Relaxed structures: amorphous Hf86Ti9La5 oxide

A learned potential made each cell by melting and quenching, and DFT then relaxed it at 0 K.

A cell of the glass, with its volume free (Hf29La2O67Ti3), relaxed in r2SCAN+rVV10:
101
Lattice="10.7116 0 0 0 10.7116 0 0 0 10.7116" pbc="T T T"
Hf 4.828 6.814 0.013
O 0.715 0.777 0.12
Hf 9.974 2.445 0.051
O 10.45 6.361 0.142
O 5.982 5.094 0.182
O 3.272 8.188 0.318
Hf 8.03 4.95 0.455
O 5.432 2.363 0.805
O 0.917 8.665 0.936
O 3.717 5.399 1.108
O 5.997 7.791 1.248
O 9.053 1.117 1.296
O 9.582 4.004 1.378
O 9.106 8.886 1.438
Ti 4.995 4.122 1.649
Hf 10.368 10.419 1.638
Hf 7.209 1.832 1.817
Hf 2.438 1.346 1.894
O 8.343 6.437 1.915
O 0.774 2.547 1.973
Hf 10.237 7.193 1.952
O 6.967 3.984 2.097
O 3.461 3.07 2.2
Hf 2.651 8.823 2.197
O 6.933 10.504 2.269
Hf 7.367 8.364 2.436
O 3.882 10.423 2.46
O 1.405 10.496 2.632
O 0.582 5.625 2.855
Hf 10.425 3.775 3.181
O 3.445 7.31 3.192
O 5.689 1.983 3.426
O 8.507 2.653 3.455
O 0.932 8.113 3.475
O 5.073 4.592 3.571
O 9.723 0.008 3.684
Hf 5.493 10.667 3.698
O 9.125 7.921 3.923
O 6.014 8.665 3.978
O 2.437 1.679 4.126
Hf 7.098 4.199 4.131
Hf 1.971 6.449 4.249
Hf 3.74 3.227 4.303
O 6.922 6.17 4.546
O 2.253 4.477 4.58
O 9.196 4.919 4.712
O 0.002 2.555 4.842
Hf 10.526 9.322 4.838
O 7.056 0.407 5.105
Hf 8.714 1.586 5.193
O 4.361 0.309 5.41
Hf 5.335 7.352 5.415
Ti 1.224 1.25 5.471
O 1.653 10.095 5.534
Hf 8.694 6.767 5.551
O 6.995 2.909 5.68
O 3.214 7.821 5.688
O 1.031 6.454 6.049
O 10.108 0.34 6.181
O 4.402 2.948 6.229
O 9.625 8.554 6.434
Hf 5.77 1.339 6.485
O 4.513 5.794 6.563
O 7.039 7.275 6.638
O 5.282 8.936 6.666
Hf 3.348 9.75 6.755
O 9.115 2.72 6.897
La 0.215 4.194 6.854
O 1.614 1.984 7.037
Hf 2.718 6.593 7.365
O 9.17 6.139 7.514
O 7.409 0.369 7.624
O 2.328 4.607 7.654
Hf 4.489 4.135 7.914
Hf 9.327 10.29 7.944
O 4.629 0.247 7.992
O 6.602 4.714 8.114
Ti 7.138 6.403 8.274
O 3.257 8.345 8.287
O 1.957 10.419 8.315
O 5.914 2.425 8.374
Hf 6.258 9.428 8.447
Hf 7.964 2.804 8.517
O 8.167 8.731 8.62
O 1.196 7.002 8.883
O 5.809 7.497 9.031
O 9.431 1.289 9.076
Hf 9.796 7.29 9.11
Hf 1.919 1.553 9.151
O 3.53 2.792 9.193
O 3.808 5.767 9.16
O 10.53 9.194 9.218
O 9.181 4.116 9.428
O 0.855 3.166 9.654
Hf 1.817 8.871 9.651
Hf 4.977 1.307 9.899
O 8.075 6.527 9.876
O 6.052 10.402 10.144
La 1.871 5.076 10.398
O 7.753 2.679 10.648
O 3.167 0.772 10.692

A cell of the glass, with its volume free (Hf29La2O67Ti3), relaxed in r2SCAN+rVV10:
101
Lattice="10.6946 0 0 0 10.6946 0 0 0 10.6946" pbc="T T T"
O 0.355 2.718 0.007
Hf 8.855 10.454 0.071
O 4.039 8.082 0.315
Hf 4.864 1.832 0.385
O 1.183 5.489 0.434
O 7.694 8.737 0.386
Hf 6.675 5.151 0.582
Hf 5.702 9.279 0.634
Hf 9.062 3.042 0.772
Hf 2.622 9.638 0.933
O 6.689 0.405 1.027
O 1.411 7.981 0.963
O 2.982 2.324 1.203
Hf 3.095 6.375 1.231
Hf 1.409 3.698 1.541
O 5.012 5.689 1.591
O 7.227 3.331 1.716
O 9.666 9.744 1.839
O 7.802 6.146 1.912
O 9.977 7.202 1.967
O 9.092 1.449 2.063
O 10.113 4.218 2.088
O 4.145 10.251 2.2
O 1.572 0.02 2.316
O 5.112 1.976 2.437
Hf 8.232 8.324 2.445
O 2.747 4.823 2.55
O 6.141 8.526 2.482
O 2.985 7.91 2.755
Hf 7.106 1.283 2.865
Ti 0.952 7.76 2.968
Hf 3.093 1.337 3.062
O 1.217 2.388 3.115
Hf 10.452 0.424 3.324
Hf 9.311 5.622 3.407
La 5.22 4.315 3.458
O 0.643 6.262 3.815
Hf 4.569 9.012 3.84
O 8.392 10.275 3.852
O 0.542 9.097 4.111
O 5.969 0.1 4.212
O 8.443 7.393 4.241
O 7.464 4.993 4.416
O 6.756 2.502 4.481
O 3.728 2.657 4.55
O 3.513 10.645 4.703
O 9.588 1.966 4.874
O 9.849 4.504 5.024
O 1.016 0.693 5.055
O 5.99 8.352 5.123
La 1.262 3.615 5.2
O 5.11 5.902 5.185
O 3.227 8.107 5.249
Hf 5.193 1.539 5.604
Hf 7.361 9.794 5.583
Hf 8.219 3.445 5.665
Hf 7.045 6.643 5.721
Hf 1.936 9.664 5.656
Ti 3.709 6.532 6.213
O 2.213 5.523 6.312
O 8.313 0.575 6.581
Hf 10.329 0.992 6.6
O 8.116 8.326 6.754
O 0.191 9.631 6.768
O 8.065 5.257 6.918
O 5.822 10.66 6.855
O 6.306 2.793 6.966
O 3.926 1.739 7.123
O 0.978 2.353 7.184
O 6.15 7.073 7.548
O 8.925 2.914 7.591
O 2.621 10.038 7.6
O 4.346 5.214 7.758
O 3.248 7.453 7.767
Hf 7.572 1.42 8.274
O 0.114 4.955 8.341
Hf 4.393 0.055 8.413
Hf 4.5 3.291 8.384
Ti 9.061 4.864 8.412
Hf 2.056 5.655 8.435
O 10.521 0.628 8.671
Hf 7.572 8.123 8.717
Hf 0.811 9.442 8.68
O 2.461 3.73 8.779
O 7.9 10.164 8.948
O 1.074 7.417 9.034
Hf 4.751 7.044 9.051
O 5.585 9.007 9.141
O 5.791 1.448 9.174
Hf 1.427 1.961 9.162
O 9.006 6.696 9.191
O 3.449 1.724 9.455
O 3.398 5.883 10.002
O 10.046 8.971 10.012
O 8.488 1.668 10.09
O 8.329 4.385 10.113
O 6.477 6.681 10.052
O 1.718 10.572 10.105
O 5.324 3.678 10.27
O 4.282 10.559 10.545
Hf 10.537 7.001 10.597

A cell of the glass, with its volume free (Hf29La2O67Ti3), relaxed in r2SCAN+rVV10:
101
Lattice="10.708 0 0 0 10.708 0 0 0 10.708" pbc="T T T"
O 10.182 1.536 0.018
O 7.739 2.954 0.084
O 7.699 9.868 0.244
O 8.141 7.021 0.527
O 0.117 8.127 0.615
O 9.46 4.693 0.702
O 5.841 8.221 0.731
Hf 1.458 1.855 0.761
Hf 9.649 10.057 0.914
O 1.251 5.793 1.01
Hf 4.948 6.298 0.957
Hf 1.985 8.817 1.325
O 5.96 1.434 1.4
O 6.392 4.799 1.42
Hf 5.541 10.216 1.359
O 1.092 10.606 1.394
Hf 9.119 2.642 1.504
Hf 9.937 6.444 1.539
Hf 4.976 3.175 1.621
O 3.717 4.841 1.85
O 3.409 7.333 1.843
O 3.172 2.142 1.949
O 0.357 2.825 2.136
Ti 7.331 7.822 2.209
O 8.997 0.686 2.299
O 3.815 9.748 2.29
O 9.276 8.696 2.475
O 5.838 6.872 2.848
Hf 2.218 5.8 2.862
O 8.319 6.351 2.884
O 6.849 9.535 2.904
O 8.434 3.556 3.18
O 0.11 5.989 3.343
O 1.68 7.955 3.328
Hf 6.955 4.912 3.437
O 5.301 3.545 3.706
Hf 3.825 8.278 3.792
Hf 3.128 2.349 4.009
Hf 8.695 10.103 4.002
O 2.097 4.169 4.075
O 1.554 1.385 4.522
O 3.608 6.344 4.467
La 10.493 3.265 4.575
Hf 10.668 7.589 4.727
O 0.102 9.626 4.74
O 4.644 1.228 4.853
O 9.201 1.218 4.898
O 8.726 8.178 4.976
O 3.094 9.619 5.138
O 6.747 5.825 5.166
O 5.345 8.422 5.173
O 7.315 10.164 5.6
O 9.301 5.052 5.839
O 1.221 6.361 5.796
Hf 1.436 10.593 5.926
O 7.339 3.063 5.991
O 3.282 3.163 5.957
Hf 2.816 5.207 6.078
Hf 5.288 2.713 6.169
Ti 5.453 6.855 6.186
Hf 4.935 10.234 6.156
Hf 8.074 1.129 6.533
O 5.287 4.759 6.691
O 0.989 3.995 6.8
Hf 7.55 4.902 6.888
O 10.264 7.634 6.936
Hf 8.389 8.674 6.981
O 3.205 0.651 7.127
O 6.063 1.075 7.077
O 0.751 1.517 7.096
O 3.925 6.667 7.096
O 9.513 10.385 7.2
Hf 10.573 5.562 7.299
O 6.928 7.027 7.344
O 1.431 9.473 7.708
O 4.515 9.193 7.752
Hf 2.393 2.576 7.919
O 4.476 2.711 8.132
O 2.828 4.635 8.166
O 8.631 1.84 8.34
O 7.07 9.605 8.261
O 8.937 5.181 8.48
O 6.745 4.023 8.606
Hf 10.361 0.926 8.689
Hf 4.784 4.792 8.783
O 8.968 7.978 8.944
Hf 3.184 10.102 8.859
O 0.79 6.27 9.045
Hf 0.349 8.292 8.957
O 1.91 1.07 9.451
La 6.32 1.621 9.488
Hf 7.135 8.255 9.704
O 10.327 9.975 9.723
O 6.118 6.206 9.825
O 1.656 3.431 10.051
Ti 1.94 5.247 10.077
O 3.602 5.997 10.115
O 2.273 8.708 10.05
Hf 7.787 4.888 10.227
O 4.645 10.59 10.244
O 4.85 3.55 10.405

A cell of the glass, with its volume free (Hf29La2O67Ti3), relaxed in r2SCAN+rVV10:
101
Lattice="10.7685 0 0 0 10.7685 0 0 0 10.7685" pbc="T T T"
Hf 1.256 9.676 0.133
Hf 7.47 2.114 0.155
O 9.56 2.321 0.345
Hf 5.683 5.138 0.299
La 2.51 6.085 0.338
Hf 4.688 9.899 0.259
O 10.065 10.272 0.253
O 4.158 3.937 0.476
Hf 8.148 9.542 0.52
O 8.975 7.639 0.641
O 0.999 2.151 1.141
O 0.959 7.851 1.082
Hf 3.038 2.468 1.178
O 6.343 8.82 1.245
O 4.604 6.529 1.479
O 8.117 0.802 1.623
O 6.121 2.473 1.659
Hf 10.622 3.784 1.716
Hf 10.204 0.78 1.754
O 2.005 4.387 1.933
O 6.961 5.673 1.886
O 9.659 5.635 1.978
O 3.839 9.588 1.983
O 1.216 10.462 2.073
Hf 10.213 7.642 2.406
O 9.234 9.528 2.475
O 8.745 3.372 2.557
Hf 6.022 7.43 2.565
O 3.356 1.638 2.942
Hf 7.171 2.118 3.247
Ti 8.212 5.164 3.212
O 8.033 7.293 3.343
Hf 2.725 10.332 3.48
O 0.785 6.391 3.62
O 10.003 1.102 3.746
O 0.367 3.54 3.703
O 7.411 0.221 4.04
O 7.021 4.019 4.04
Hf 2.018 4.704 3.968
O 5.611 8.556 4.243
O 10.705 8.7 4.165
O 4.017 3.996 4.408
O 2.757 8.558 4.548
Hf 9.27 10.107 4.508
O 5.864 6.233 4.639
O 4.222 0.043 4.915
O 1.819 0.847 4.857
O 5.739 2.119 4.928
O 8.729 5.751 5.003
Hf 3.6 2.05 5.083
Ti 7.484 7.22 5.229
Hf 0.301 2.156 5.294
O 2.709 6.104 5.306
Hf 1.117 7.534 5.307
Hf 6.082 10.308 5.331
Hf 4.262 7.446 5.529
O 1.908 3.441 5.589
Hf 5.757 4.238 5.553
O 7.923 8.957 5.565
O 9.454 3.195 5.94
O 9.843 0.5 6.183
O 0.2 6.037 6.586
O 0.207 8.723 6.741
O 7.118 0.45 6.818
O 5.319 8.721 6.841
O 7.223 3.833 6.923
O 4.869 5.768 6.85
Hf 8.987 5.015 6.971
O 7.444 6.579 7.003
O 3.867 2.559 7.107
O 2.946 7.793 7.189
Hf 8.449 2.01 7.337
O 1.01 1.844 7.465
La 2.743 4.798 7.542
O 2.376 10.406 7.586
Hf 0.279 10.593 7.816
Ti 3.639 9.192 8.161
Hf 0.19 7.278 8.26
O 9.525 3.59 8.385
Hf 5.865 6.94 8.397
O 4.592 0.139 8.48
Hf 2.94 1.428 8.592
O 9.628 1.036 8.687
O 9.361 6.225 8.744
Hf 6.604 10.543 8.651
O 7.14 1.791 8.952
O 1.627 6.222 9.029
O 0.37 9.003 9.206
O 5.351 8.703 9.326
O 8.027 9.351 9.29
Hf 0.13 2.579 9.497
O 2.164 3.168 9.46
O 4.512 5.858 9.466
O 1.232 0.65 9.65
O 6.966 6.428 9.927
O 3.021 9.035 10.01
O 10.643 4.615 10.628
Hf 8.813 5.762 10.631
O 6.429 0.176 10.677
O 7.489 4.125 10.655
O 3.63 0.957 10.75

A cell of the glass, with its volume free (Hf29La2O67Ti3), relaxed in r2SCAN+rVV10:
101
Lattice="10.9207 0 0 0 10.9207 0 0 0 10.9207" pbc="T T T"
O 0.672 3.007 0.075
O 2.145 5.418 0.146
O 4.311 6.957 0.064
O 2.526 1.067 0.248
Hf 6.119 3.792 0.249
Hf 9.616 3.238 0.475
La 6.937 0.357 0.557
Hf 4.332 8.945 0.669
O 6.389 8.835 0.783
Hf 1.329 10.344 0.792
Hf 2.563 3.014 0.964
Hf 0.561 6.635 1.037
O 4.345 4.025 1.141
O 6.488 5.903 1.12
O 0.166 8.593 1.316
O 7.123 2.7 1.651
Hf 3.853 5.917 1.882
O 3.096 9.973 1.912
O 2.121 6.902 2.316
O 9.605 3.338 2.381
O 4.693 7.725 2.438
Hf 6.743 7.651 2.364
O 8.329 10.427 2.36
O 0.42 10.903 2.424
O 8.759 7.737 2.619
O 3.113 2.008 2.706
O 2.348 4.431 2.679
O 10.685 5.857 2.684
O 5.662 0.266 2.918
Hf 10.043 9.441 2.922
Ti 8.024 3.017 3.266
Hf 3.756 0.23 3.385
O 4.653 5.089 3.628
Hf 1.38 5.805 4.022
Hf 9.178 6.36 4.069
O 6.885 6.567 4.109
Hf 7.31 10.796 4.058
O 8.528 1.616 4.196
Hf 3.505 3.459 4.199
O 8.107 4.584 4.186
O 6.682 8.934 4.168
O 10.675 8.115 4.387
O 6.123 2.864 4.522
O 3.038 10.09 4.892
O 9.267 10.293 4.883
Hf 6.134 4.883 4.999
O 3.834 1.578 5.091
O 1.817 4.003 5.129
O 2.631 6.886 5.115
O 10.698 5.531 5.258
O 0.004 1.912 5.633
O 8.683 7.226 5.797
Ti 6.754 7.778 5.756
O 7.044 0.661 6.031
O 4.416 4.066 6.045
Hf 3.104 8.48 6.065
Hf 9.113 1.263 6.219
Hf 9.895 8.86 6.199
Hf 0.059 3.831 6.332
Hf 5.442 1.902 6.364
O 8.963 3.408 6.354
O 5.143 8.74 6.439
La 1.897 0.903 6.497
O 6.077 6.219 6.483
O 1.142 9.33 6.569
O 7.711 9.046 6.879
O 10.041 10.751 7.427
O 6.34 3.363 7.503
O 3.796 2.27 7.685
O 5.126 0.379 7.823
O 1.136 2.958 7.832
O 2.796 8.085 8.033
Hf 6.239 9.689 8.042
Hf 4.3 4.137 8.136
O 10.242 8.167 8.08
Hf 8.152 3.889 8.159
O 10.346 4.79 8.195
O 8.876 1.889 8.277
O 2.666 5.333 8.351
O 7.888 5.886 8.541
O 2.324 10.9 8.542
Hf 1.1 9.201 8.649
O 5.67 8.144 9.114
Ti 9.385 0.346 9.247
Hf 9.69 6.601 9.203
O 7.782 10.437 9.326
Hf 1.158 4.209 9.384
Hf 3.818 1.104 9.471
O 5.513 5.011 9.544
Hf 2.835 6.907 9.637
O 3.058 3.209 9.828
O 0.805 7.192 9.773
O 0.067 10.369 10.016
Hf 6.648 6.761 10.077
O 8.031 3.805 10.224
O 5.517 2.147 10.272
O 4.846 10.528 10.44
O 8.494 7.391 10.515
O 2.482 8.875 10.526
O 10.377 5.221 10.747
O 9.196 1.323 10.843
